Relaxed point defects in Hf3BN2 (Immm)

Each is one defect in a periodic cell, named by the atoms that it adds and removes. Nearby atoms may have rearranged, and its site needn't be the most stable one. Unless it was free, the lattice is the bulk crystal's, which may come from another functional.

One N vacancy (B9Hf27N17), relaxed in r2SCAN:
53
Lattice="4.911 6.9056 4.9116 -4.911 6.9056 4.9116 -4.911 -6.9056 4.9116" pbc="T T T"
Hf -1.631 2.299 1.651
N -3.274 -2.307 3.282
Hf -0.056 0 3.272
N -3.274 2.307 3.282
N -0.008 2.309 3.29
B -4.901 -4.608 4.921
B -1.631 0 4.898
Hf -1.63 2.305 4.906
B -4.901 4.608 4.921
B -1.647 4.608 4.921
B 1.637 4.602 4.917
Hf 1.637 6.906 4.924
N -3.274 -2.313 6.546
N -3.274 2.313 6.546
N 0.005 2.301 6.54
N 0.012 6.906 6.539
N 3.262 6.906 6.539
Hf -3.274 -4.501 6.583
Hf -3.274 0 6.569
Hf -3.274 4.501 6.583
Hf -6.542 4.607 6.563
Hf -0.006 4.607 6.563
Hf -0.006 9.204 6.563
Hf -4.917 -2.306 8.18
N -4.929 0 8.201
N -1.619 0 8.201
Hf -4.917 2.306 8.18
Hf -1.631 2.306 8.18
Hf 1.637 2.303 8.179
N -4.919 4.596 8.201
N -1.629 4.596 8.201
Hf -1.581 6.906 8.183
Hf 1.637 6.906 8.162
N -1.629 9.215 8.201
Hf -6.483 0 9.751
Hf -0.065 0 9.751
B -6.558 2.298 9.833
B -3.274 2.304 9.829
Hf -6.541 4.6 9.818
Hf -3.274 4.612 9.816
Hf -0.007 4.6 9.818
B -3.274 6.906 9.796
B -0.006 6.906 9.809
Hf -3.274 9.199 9.816
Hf -0.007 9.211 9.818
N -4.906 4.605 11.452
N -1.642 4.605 11.452
Hf -4.899 6.906 11.463
Hf -1.649 6.906 11.463
N -1.642 9.206 11.452
Hf -6.542 4.599 13.092
Hf -3.274 4.603 13.09
N -3.274 6.906 13.095
